Relaxed structures from a DFT study of these cases:
- SiH4 adsorbed on Si(110), with one H on each top Si atom
- the reaction Si-H* + SiH4 → Si-SiH3* + H2 on Si(110), with one H on each top Si atom
- the reaction SiH4 → SiH3* + H* (opening one of the surface's Si-Si bonds) on Si(110), with one H on each top Si atom

They can include metastable forms and reference structures, such as a clean host or a free molecule. Learned potentials proposed many of the starting structures, and made any amorphous part.

A slab (H28Si61), relaxed in r2SCAN+rVV10 with the first 24 atoms held:
89
Lattice="11.531 0 0 0 10.8715 0 0 0 27.5" pbc="T T F"
H 0 0.874 6
H 3.844 0.874 6
H 7.687 0.874 6
H 1.922 3.203 6
H 5.766 3.203 6
H 9.609 3.203 6
H 0 6.31 6
H 3.844 6.31 6
H 7.687 6.31 6
H 1.922 8.639 6
H 5.766 8.639 6
H 9.609 8.639 6
Si 0 0 7.214
Si 3.844 0 7.214
Si 7.687 0 7.214
Si 1.922 4.077 7.214
Si 5.766 4.077 7.214
Si 9.609 4.077 7.214
Si 0 5.436 7.214
Si 3.844 5.436 7.214
Si 7.687 5.436 7.214
Si 1.922 9.513 7.214
Si 5.766 9.513 7.214
Si 9.609 9.513 7.214
Si 0 1.359 9.129
Si 3.843 1.359 9.129
Si 7.687 1.359 9.129
Si 1.922 2.718 9.129
Si 5.765 2.717 9.127
Si 9.609 2.717 9.128
Si 0 6.795 9.129
Si 3.843 6.796 9.128
Si 7.687 6.796 9.128
Si 1.922 8.154 9.129
Si 5.765 8.154 9.129
Si 9.609 8.154 9.129
Si -0.001 0 11.048
Si 3.844 0 11.048
Si 7.687 0 11.048
Si 1.921 4.077 11.048
Si 5.765 4.078 11.042
Si 9.609 4.077 11.047
Si 0 5.437 11.048
Si 3.843 5.436 11.047
Si 7.687 5.436 11.046
Si 1.922 9.513 11.048
Si 5.766 9.512 11.049
Si 9.609 9.512 11.049
Si -0.001 1.36 12.968
Si 3.844 1.36 12.967
Si 7.687 1.36 12.967
Si 1.921 2.718 12.968
Si 5.765 2.72 12.96
Si 9.609 2.719 12.967
Si -0.001 6.795 12.969
Si 3.843 6.794 12.967
Si 7.687 6.791 12.968
Si 1.922 8.154 12.968
Si 5.766 8.153 12.969
Si 9.607 8.153 12.969
Si 1.921 4.085 14.879
Si 5.763 4.085 14.871
Si 9.61 4.083 14.88
Si -0.001 5.428 14.879
Si 3.842 5.428 14.879
Si 7.688 5.425 14.882
Si 1.922 9.523 14.878
Si 5.766 9.521 14.88
Si 9.607 9.523 14.879
Si -0.001 10.864 14.878
Si 3.844 10.865 14.879
Si 7.686 10.867 14.88
H -0.001 0.866 16.092
H 3.845 0.867 16.092
H 7.685 0.87 16.092
H 1.922 3.211 16.093
H 5.754 3.184 16.065
H 9.617 3.202 16.088
H -0.001 6.301 16.092
H 3.842 6.306 16.089
H 7.688 6.311 16.086
H 1.923 8.649 16.092
H 5.766 8.648 16.093
H 9.607 8.65 16.093
H 7.724 3.987 17.996
H 5.674 5.273 18.047
Si 6.483 4.255 18.76
H 5.702 3.003 18.891
H 6.835 4.762 20.108

A slab (H28Si61), relaxed in r2SCAN+rVV10 with the first 24 atoms held:
89
Lattice="11.531 0 0 0 10.8715 0 0 0 27.5" pbc="T T F"
H 0 0.874 6
H 3.844 0.874 6
H 7.687 0.874 6
H 1.922 3.203 6
H 5.766 3.203 6
H 9.609 3.203 6
H 0 6.31 6
H 3.844 6.31 6
H 7.687 6.31 6
H 1.922 8.639 6
H 5.766 8.639 6
H 9.609 8.639 6
Si 0 0 7.214
Si 3.844 0 7.214
Si 7.687 0 7.214
Si 1.922 4.077 7.214
Si 5.766 4.077 7.214
Si 9.609 4.077 7.214
Si 0 5.436 7.214
Si 3.844 5.436 7.214
Si 7.687 5.436 7.214
Si 1.922 9.513 7.214
Si 5.766 9.513 7.214
Si 9.609 9.513 7.214
Si 0 1.359 9.129
Si 3.844 1.359 9.128
Si 7.687 1.359 9.129
Si 1.922 2.718 9.128
Si 5.765 2.718 9.128
Si 9.609 2.718 9.129
Si 0 6.795 9.128
Si 3.844 6.795 9.129
Si 7.687 6.795 9.128
Si 1.922 8.154 9.129
Si 5.766 8.154 9.129
Si 9.609 8.154 9.128
Si -0.001 0.002 11.049
Si 3.844 0.001 11.048
Si 7.688 0.002 11.049
Si 1.922 4.076 11.048
Si 5.765 4.076 11.048
Si 9.609 4.076 11.049
Si 0 5.435 11.045
Si 3.843 5.435 11.048
Si 7.687 5.434 11.045
Si 1.922 9.514 11.048
Si 5.766 9.514 11.048
Si 9.609 9.514 11.045
Si 3.844 1.358 12.969
Si 7.689 1.36 12.971
Si 11.529 1.36 12.971
Si 1.922 2.717 12.968
Si 5.765 2.717 12.968
Si 9.609 2.723 12.974
Si 0 6.794 12.963
Si 3.843 6.795 12.967
Si 7.687 6.794 12.962
Si 1.921 8.154 12.967
Si 5.765 8.154 12.967
Si 9.609 8.152 12.962
Si 1.921 4.086 14.878
Si 5.765 4.086 14.878
Si 9.609 4.093 14.887
Si 0.002 5.433 14.876
Si 3.844 5.428 14.878
Si 7.684 5.433 14.876
Si 1.921 9.519 14.879
Si 5.766 9.519 14.88
Si 9.609 9.517 14.872
Si -0.001 10.861 14.88
Si 3.844 10.861 14.879
Si 7.688 10.861 14.88
H 3.844 0.863 16.092
H 7.692 0.86 16.095
H 11.526 0.86 16.095
H 1.919 3.214 16.092
H 5.767 3.214 16.092
H 9.609 3.217 16.098
H 0.015 6.319 16.079
H 3.844 6.302 16.091
H 7.671 6.319 16.079
H 1.92 8.644 16.092
H 5.768 8.644 16.092
H 9.608 8.636 16.08
H 9.612 5.585 18.093
H 8.386 7.646 18.426
H 10.807 7.664 18.425
Si 9.602 6.887 18.801
H 9.605 6.65 20.264

A slab (H28Si61), relaxed in r2SCAN+rVV10 with the first 24 atoms held:
89
Lattice="11.531 0 0 0 10.8715 0 0 0 27.5" pbc="T T F"
H 0 0.874 6
H 3.844 0.874 6
H 7.687 0.874 6
H 1.922 3.203 6
H 5.766 3.203 6
H 9.609 3.203 6
H 0 6.31 6
H 3.844 6.31 6
H 7.687 6.31 6
H 1.922 8.639 6
H 5.766 8.639 6
H 9.609 8.639 6
Si 0 0 7.214
Si 3.844 0 7.214
Si 7.687 0 7.214
Si 1.922 4.077 7.214
Si 5.766 4.077 7.214
Si 9.609 4.077 7.214
Si 0 5.436 7.214
Si 3.844 5.436 7.214
Si 7.687 5.436 7.214
Si 1.922 9.513 7.214
Si 5.766 9.513 7.214
Si 9.609 9.513 7.214
Si 0 1.359 9.129
Si 3.843 1.359 9.129
Si 7.687 1.359 9.129
Si 1.922 2.717 9.129
Si 5.765 2.717 9.127
Si 9.609 2.718 9.129
Si 0 6.796 9.129
Si 3.844 6.796 9.128
Si 7.688 6.796 9.128
Si 1.922 8.154 9.129
Si 5.765 8.154 9.129
Si 9.609 8.154 9.129
Si 0 0 11.048
Si 3.843 0 11.048
Si 7.687 0 11.048
Si 1.921 4.077 11.047
Si 5.765 4.079 11.042
Si 9.609 4.077 11.048
Si 0 5.437 11.048
Si 3.843 5.436 11.046
Si 7.687 5.436 11.046
Si 1.922 9.512 11.049
Si 5.765 9.512 11.049
Si 9.609 9.513 11.048
Si 0 1.359 12.967
Si 3.844 1.36 12.967
Si 7.686 1.36 12.967
Si 1.921 2.718 12.966
Si 5.765 2.721 12.96
Si 9.609 2.718 12.968
Si 0 6.795 12.968
Si 3.843 6.792 12.968
Si 7.687 6.794 12.966
Si 1.922 8.154 12.969
Si 5.764 8.153 12.969
Si 9.608 8.154 12.968
Si 1.92 4.082 14.879
Si 5.767 4.087 14.87
Si 9.608 4.085 14.879
Si -0.001 5.427 14.879
Si 3.841 5.426 14.881
Si 7.688 5.429 14.878
Si 1.923 9.523 14.879
Si 5.765 9.521 14.879
Si 9.608 9.523 14.878
Si 0 10.864 14.878
Si 3.844 10.866 14.879
Si 7.685 10.865 14.879
H -0.001 0.866 16.091
H 3.846 0.87 16.092
H 7.684 0.868 16.092
H 1.917 3.205 16.089
H 5.774 3.187 16.064
H 9.607 3.211 16.092
H 0 6.301 16.092
H 3.838 6.308 16.086
H 7.69 6.307 16.088
H 1.924 8.649 16.092
H 5.764 8.647 16.093
H 9.608 8.649 16.091
H 5.795 5.396 17.988
H 3.96 3.827 18.146
H 6.191 3.154 18.809
Si 5.225 4.277 18.776
H 4.953 4.736 20.159

A slab (H28Si61), relaxed in r2SCAN+rVV10 with the first 24 atoms held:
89
Lattice="11.531 0 0 0 10.8715 0 0 0 27.5" pbc="T T F"
H 0 0.874 6
H 3.844 0.874 6
H 7.687 0.874 6
H 1.922 3.203 6
H 5.766 3.203 6
H 9.609 3.203 6
H 0 6.31 6
H 3.844 6.31 6
H 7.687 6.31 6
H 1.922 8.639 6
H 5.766 8.639 6
H 9.609 8.639 6
Si 0 0 7.214
Si 3.844 0 7.214
Si 7.687 0 7.214
Si 1.922 4.077 7.214
Si 5.766 4.077 7.214
Si 9.609 4.077 7.214
Si 0 5.436 7.214
Si 3.844 5.436 7.214
Si 7.687 5.436 7.214
Si 1.922 9.513 7.214
Si 5.766 9.513 7.214
Si 9.609 9.513 7.214
Si 0.001 1.359 9.129
Si 3.843 1.359 9.129
Si 7.687 1.359 9.129
Si 1.922 2.718 9.129
Si 5.765 2.718 9.128
Si 9.609 2.717 9.128
Si 0 6.795 9.129
Si 3.844 6.796 9.129
Si 7.687 6.796 9.126
Si 1.922 8.154 9.129
Si 5.765 8.155 9.129
Si 9.609 8.154 9.129
Si 0 0.001 11.049
Si 3.843 0.001 11.048
Si 7.687 0.001 11.049
Si 1.921 4.077 11.049
Si 5.765 4.077 11.047
Si 9.61 4.076 11.047
Si 0 5.436 11.048
Si 3.843 5.436 11.048
Si 7.687 5.434 11.041
Si 1.922 9.513 11.049
Si 5.765 9.514 11.048
Si 9.609 9.514 11.048
Si -0.001 1.359 12.97
Si 3.844 1.36 12.969
Si 7.687 1.36 12.97
Si 1.921 2.719 12.969
Si 5.765 2.72 12.968
Si 9.609 2.721 12.97
Si -0.001 6.795 12.968
Si 3.843 6.795 12.968
Si 7.687 6.794 12.956
Si 1.921 8.154 12.968
Si 5.766 8.154 12.967
Si 9.608 8.154 12.967
Si 1.921 4.087 14.88
Si 5.764 4.087 14.88
Si 9.61 4.088 14.882
Si 0 5.431 14.881
Si 3.843 5.43 14.88
Si 7.686 5.429 14.865
Si 1.921 9.521 14.879
Si 5.767 9.519 14.879
Si 9.607 9.519 14.88
Si 3.845 10.862 14.879
Si 7.687 10.864 14.88
Si 11.529 10.862 14.88
H 3.846 0.864 16.092
H 7.687 0.866 16.094
H 11.528 0.864 16.093
H 1.921 3.213 16.093
H 5.766 3.21 16.091
H 9.608 3.211 16.092
H 0.001 6.307 16.092
H 3.844 6.304 16.093
H 7.683 6.334 16.054
H 1.921 8.646 16.092
H 5.768 8.644 16.092
H 9.606 8.643 16.092
H 7.672 4.174 18.047
H 9.1 6.095 18.393
H 6.693 6.325 18.567
Si 7.846 5.428 18.818
H 7.919 5.11 20.264

A slab (H28Si61), relaxed in r2SCAN+rVV10 with the first 24 atoms held:
89
Lattice="11.531 0 0 0 10.8715 0 0 0 27.5" pbc="T T F"
H 0 0.874 6
H 3.844 0.874 6
H 7.687 0.874 6
H 1.922 3.203 6
H 5.766 3.203 6
H 9.609 3.203 6
H 0 6.31 6
H 3.844 6.31 6
H 7.687 6.31 6
H 1.922 8.639 6
H 5.766 8.639 6
H 9.609 8.639 6
Si 0 0 7.214
Si 3.844 0 7.214
Si 7.687 0 7.214
Si 1.922 4.077 7.214
Si 5.766 4.077 7.214
Si 9.609 4.077 7.214
Si 0 5.436 7.214
Si 3.844 5.436 7.214
Si 7.687 5.436 7.214
Si 1.922 9.513 7.214
Si 5.766 9.513 7.214
Si 9.609 9.513 7.214
Si 0 1.359 9.129
Si 3.844 1.359 9.129
Si 7.687 1.359 9.129
Si 1.922 2.717 9.128
Si 5.765 2.718 9.129
Si 9.609 2.717 9.127
Si 0 6.796 9.127
Si 3.844 6.796 9.129
Si 7.687 6.796 9.128
Si 1.922 8.154 9.129
Si 5.765 8.154 9.129
Si 9.609 8.154 9.129
Si 0 0 11.049
Si 3.843 0 11.048
Si 7.688 0 11.049
Si 1.922 4.077 11.046
Si 5.765 4.077 11.048
Si 9.609 4.078 11.044
Si 0 5.435 11.044
Si 3.843 5.436 11.048
Si 7.687 5.436 11.046
Si 1.921 9.513 11.049
Si 5.766 9.513 11.048
Si 9.609 9.513 11.049
Si -0.001 1.361 12.968
Si 3.843 1.36 12.967
Si 7.689 1.36 12.968
Si 1.921 2.719 12.966
Si 5.766 2.718 12.968
Si 9.609 2.722 12.965
Si 0 6.79 12.965
Si 3.843 6.795 12.968
Si 7.688 6.794 12.966
Si 1.92 8.153 12.968
Si 5.766 8.154 12.967
Si 9.61 8.152 12.968
Si 1.924 4.083 14.879
Si 5.765 4.085 14.879
Si 9.607 4.087 14.879
Si 0.002 5.426 14.88
Si 3.844 5.428 14.878
Si 7.685 5.43 14.879
Si 1.921 9.522 14.878
Si 5.766 9.522 14.878
Si 9.61 9.52 14.879
Si -0.001 10.865 14.879
Si 3.843 10.863 14.877
Si 7.688 10.863 14.879
H 3.844 0.865 16.091
H 7.689 0.865 16.092
H 11.53 0.868 16.093
H 1.929 3.203 16.087
H 5.766 3.212 16.092
H 9.598 3.192 16.077
H 0.01 6.321 16.078
H 3.843 6.301 16.092
H 7.68 6.31 16.087
H 1.921 8.649 16.092
H 5.766 8.648 16.091
H 9.61 8.646 16.093
H 0.05 4.076 17.946
H 9.563 5.415 17.95
Si 10.518 4.663 18.797
H 9.801 3.577 19.507
H 11.131 5.582 19.784

A slab (H28Si61), relaxed in r2SCAN+rVV10 with the first 24 atoms held:
89
Lattice="11.531 0 0 0 10.8715 0 0 0 27.5" pbc="T T F"
H 0 0.874 6
H 3.844 0.874 6
H 7.687 0.874 6
H 1.922 3.203 6
H 5.766 3.203 6
H 9.609 3.203 6
H 0 6.31 6
H 3.844 6.31 6
H 7.687 6.31 6
H 1.922 8.639 6
H 5.766 8.639 6
H 9.609 8.639 6
Si 0 0 7.214
Si 3.844 0 7.214
Si 7.687 0 7.214
Si 1.922 4.077 7.214
Si 5.766 4.077 7.214
Si 9.609 4.077 7.214
Si 0 5.436 7.214
Si 3.844 5.436 7.214
Si 7.687 5.436 7.214
Si 1.922 9.513 7.214
Si 5.766 9.513 7.214
Si 9.609 9.513 7.214
Si 0 1.359 9.129
Si 3.844 1.359 9.129
Si 7.688 1.359 9.129
Si 1.922 2.718 9.129
Si 5.766 2.717 9.127
Si 9.61 2.718 9.128
Si 0 6.795 9.129
Si 3.844 6.796 9.128
Si 7.688 6.796 9.128
Si 1.922 8.154 9.129
Si 5.766 8.154 9.129
Si 9.61 8.154 9.129
Si 0 0 11.049
Si 3.844 0 11.049
Si 7.688 0 11.049
Si 1.922 4.077 11.048
Si 5.766 4.078 11.043
Si 9.61 4.077 11.047
Si 0 5.436 11.048
Si 3.844 5.436 11.047
Si 7.688 5.436 11.045
Si 1.922 9.513 11.049
Si 5.766 9.512 11.049
Si 9.609 9.512 11.049
Si 0 1.359 12.968
Si 3.845 1.36 12.968
Si 7.688 1.36 12.968
Si 1.923 2.718 12.968
Si 5.767 2.721 12.962
Si 9.61 2.719 12.967
Si 0 6.795 12.969
Si 3.844 6.794 12.968
Si 7.688 6.791 12.967
Si 1.923 8.154 12.968
Si 5.767 8.152 12.969
Si 9.608 8.153 12.968
Si 1.922 4.085 14.88
Si 5.765 4.087 14.873
Si 9.611 4.083 14.88
Si 0.001 5.428 14.879
Si 3.843 5.429 14.88
Si 7.69 5.427 14.881
Si 1.923 9.522 14.879
Si 5.767 9.52 14.88
Si 9.608 9.522 14.879
Si 0 10.863 14.879
Si 3.846 10.864 14.879
Si 7.687 10.865 14.88
H -0.001 0.866 16.092
H 3.847 0.866 16.093
H 7.686 0.869 16.093
H 1.922 3.211 16.093
H 5.759 3.189 16.069
H 9.618 3.203 16.088
H 0 6.301 16.093
H 3.841 6.307 16.09
H 7.692 6.316 16.083
H 1.925 8.649 16.092
H 5.767 8.647 16.093
H 9.608 8.649 16.092
H 7.744 4.02 17.994
H 5.714 5.338 18.022
Si 6.507 4.321 18.754
H 5.706 3.084 18.907
H 6.867 4.848 20.092

A slab (H26Si61), relaxed in r2SCAN+rVV10 with the first 24 atoms held:
87
Lattice="11.531 0 0 0 10.8715 0 0 0 27.5" pbc="T T F"
H 0 0.874 6
H 3.844 0.874 6
H 7.687 0.874 6
H 1.922 3.203 6
H 5.766 3.203 6
H 9.609 3.203 6
H 0 6.31 6
H 3.844 6.31 6
H 7.687 6.31 6
H 1.922 8.639 6
H 5.766 8.639 6
H 9.609 8.639 6
Si 0 0 7.214
Si 3.844 0 7.214
Si 7.687 0 7.214
Si 1.922 4.077 7.214
Si 5.766 4.077 7.214
Si 9.609 4.077 7.214
Si 0 5.436 7.214
Si 3.844 5.436 7.214
Si 7.687 5.436 7.214
Si 1.922 9.513 7.214
Si 5.766 9.513 7.214
Si 9.609 9.513 7.214
Si -0.001 1.36 9.128
Si 3.845 1.36 9.128
Si 7.687 1.359 9.128
Si 1.922 2.718 9.128
Si 5.767 2.72 9.129
Si 9.607 2.72 9.128
Si 3.845 6.796 9.127
Si 7.687 6.792 9.139
Si 11.53 6.796 9.127
Si 1.922 8.151 9.125
Si 5.767 8.152 9.128
Si 9.608 8.152 9.128
Si 1.921 4.084 11.043
Si 5.766 4.082 11.046
Si 9.608 4.082 11.046
Si 3.844 5.44 11.047
Si 11.529 5.44 11.047
Si 1.922 9.506 11.044
Si 5.766 9.508 11.047
Si 9.608 9.509 11.047
Si 0.002 10.865 11.042
Si 3.841 10.865 11.042
Si 7.687 10.866 11.043
Si 7.687 5.445 11.077
Si 5.76 2.707 12.949
Si 9.614 2.706 12.949
Si 0.008 1.358 12.954
Si 3.835 1.359 12.953
Si 7.687 1.357 12.956
Si 1.921 2.725 12.958
Si 3.844 6.795 12.971
Si 7.687 6.806 13.015
Si 11.53 6.795 12.971
Si 1.921 8.153 12.97
Si 5.762 8.16 12.976
Si 9.612 8.16 12.976
Si 0.007 0.008 14.872
Si 3.833 0.01 14.871
Si 7.686 0.005 14.874
Si 1.922 4.084 14.875
Si 5.766 4.062 14.859
Si 9.609 4.061 14.857
Si 3.851 5.419 14.875
Si 7.688 5.405 14.916
Si 11.524 5.418 14.875
Si 1.921 9.527 14.876
Si 5.756 9.547 14.871
Si 9.615 9.546 14.873
H 0.011 0.887 16.082
H 3.83 0.887 16.08
H 7.686 0.885 16.083
H 1.921 3.205 16.084
H 5.759 3.19 16.074
H 9.616 3.19 16.073
H 3.861 6.289 16.091
H 11.514 6.289 16.09
H 1.922 8.658 16.092
H 5.74 8.683 16.088
H 9.626 8.681 16.089
Si 7.706 6.201 17.123
H 8.946 6.94 17.468
H 6.528 7.032 17.471
H 7.661 4.96 17.943

A slab (H26Si61), relaxed in r2SCAN+rVV10 with the first 24 atoms held:
87
Lattice="11.531 0 0 0 10.8715 0 0 0 27.5" pbc="T T F"
H 0 0.874 6
H 3.844 0.874 6
H 7.687 0.874 6
H 1.922 3.203 6
H 5.766 3.203 6
H 9.609 3.203 6
H 0 6.31 6
H 3.844 6.31 6
H 7.687 6.31 6
H 1.922 8.639 6
H 5.766 8.639 6
H 9.609 8.639 6
Si 0 0 7.214
Si 3.844 0 7.214
Si 7.687 0 7.214
Si 1.922 4.077 7.214
Si 5.766 4.077 7.214
Si 9.609 4.077 7.214
Si 0 5.436 7.214
Si 3.844 5.436 7.214
Si 7.687 5.436 7.214
Si 1.922 9.513 7.214
Si 5.766 9.513 7.214
Si 9.609 9.513 7.214
Si 3.844 1.36 9.128
Si 7.687 1.359 9.129
Si 11.53 1.36 9.127
Si 1.922 2.718 9.128
Si 5.767 2.72 9.129
Si 9.607 2.72 9.129
Si 3.846 6.796 9.126
Si 7.687 6.792 9.137
Si 11.53 6.795 9.128
Si 1.921 8.151 9.126
Si 5.767 8.153 9.127
Si 9.608 8.152 9.127
Si 1.924 4.084 11.041
Si 5.768 4.078 11.048
Si 9.606 4.08 11.049
Si -0.001 5.437 11.048
Si 3.847 5.439 11.044
Si 1.92 9.508 11.044
Si 5.766 9.512 11.045
Si 9.608 9.509 11.045
Si 0 10.869 11.042
Si 3.84 10.866 11.042
Si 7.688 10.868 11.046
Si 7.687 5.443 11.072
Si 0.007 1.369 12.95
Si 3.837 1.355 12.957
Si 7.69 1.35 12.968
Si 1.925 2.725 12.957
Si 5.762 2.701 12.954
Si 9.609 2.714 12.96
Si 3.842 6.795 12.965
Si 7.684 6.806 13.005
Si 11.53 6.794 12.97
Si 1.921 8.154 12.967
Si 5.761 8.159 12.97
Si 9.612 8.158 12.972
Si 0.018 0.018 14.861
Si 3.843 0 14.875
Si 1.919 4.084 14.873
Si 5.763 4.066 14.856
Si 9.598 4.079 14.869
Si 3.845 5.42 14.87
Si 7.675 5.424 14.915
Si 11.522 5.421 14.878
Si 1.924 9.527 14.874
Si 5.763 9.53 14.877
Si 9.638 9.543 14.868
Si 7.696 10.859 14.886
H 0.016 0.89 16.076
H 3.839 0.878 16.084
H 7.692 0.867 16.095
H 1.923 3.205 16.082
H 5.76 3.205 16.08
H 9.599 3.208 16.085
H 3.844 6.295 16.081
H 11.518 6.294 16.093
H 5.738 8.65 16.086
H 1.912 8.659 16.091
H 9.7 8.678 16.08
Si 7.523 6.334 17.081
H 8.086 7.692 17.26
H 6.097 6.355 17.499
H 8.253 5.394 17.974

A slab (H28Si61), relaxed in r2SCAN+rVV10 with the first 24 atoms held:
89
Lattice="11.531 0 0 0 10.8715 0 0 0 27.5" pbc="T T F"
H 0 0.874 6
H 3.844 0.874 6
H 7.687 0.874 6
H 1.922 3.203 6
H 5.766 3.203 6
H 9.609 3.203 6
H 0 6.31 6
H 3.844 6.31 6
H 7.687 6.31 6
H 1.922 8.639 6
H 5.766 8.639 6
H 9.609 8.639 6
Si 0 0 7.214
Si 3.844 0 7.214
Si 7.687 0 7.214
Si 1.922 4.077 7.214
Si 5.766 4.077 7.214
Si 9.609 4.077 7.214
Si 0 5.436 7.214
Si 3.844 5.436 7.214
Si 7.687 5.436 7.214
Si 1.922 9.513 7.214
Si 5.766 9.513 7.214
Si 9.609 9.513 7.214
Si 3.829 1.375 9.115
Si 7.695 1.365 9.127
Si 11.526 1.364 9.13
Si 1.911 2.725 9.125
Si 5.768 2.713 9.123
Si 3.85 6.789 9.124
Si 7.694 6.787 9.134
Si 11.528 6.786 9.136
Si 1.925 8.138 9.118
Si 5.77 8.151 9.122
Si 9.611 8.151 9.126
Si 9.605 2.735 9.161
Si 3.82 0.02 11.024
Si 7.701 0.012 11.047
Si 5.774 4.068 11.04
Si 3.849 5.418 11.032
Si 1.927 9.486 11.034
Si 9.622 9.519 11.035
Si 5.748 9.573 10.992
Si 0.025 10.854 11.031
Si 1.918 4.07 11.053
Si 9.607 4.067 11.127
Si 7.681 5.444 11.071
Si 11.524 5.423 11.059
Si 3.847 6.796 12.926
Si 7.593 6.939 12.894
Si 1.901 8.101 12.941
Si 9.593 8.16 12.946
Si 5.688 8.255 12.9
Si 0.048 1.292 12.974
Si 7.711 1.342 12.992
Si 3.851 1.362 12.954
Si 1.934 2.717 12.978
Si 5.788 2.704 12.955
Si 9.668 2.652 13.041
Si 11.489 6.755 12.99
H 8.791 4.891 14.353
Si 5.803 4.103 14.832
Si 3.903 5.454 14.844
Si 7.569 5.621 14.793
Si 3.817 -0.001 14.862
Si 2.005 4.113 14.874
Si 0.057 5.406 14.926
Si 1.959 9.439 14.85
Si 5.734 9.544 14.858
Si 9.612 9.492 14.868
Si 0.045 10.761 14.875
Si 7.69 10.837 14.896
Si 10.15 3.566 15.173
H 11.108 2.58 15.751
H 5.679 8.614 16.023
H 0.103 0.663 16.145
H 7.697 0.842 16.108
H 3.771 0.867 16.078
H 2.053 3.254 16.095
H 5.863 3.29 16.084
H 0.084 6.294 16.126
H 3.914 6.326 16.059
H 2.003 8.57 16.065
H 9.621 8.592 16.062
H 9.046 3.6 16.174
Si 7.94 6.334 17.005
H 9.392 6.333 17.31
H 7.381 7.673 17.304
H 7.269 5.335 17.879
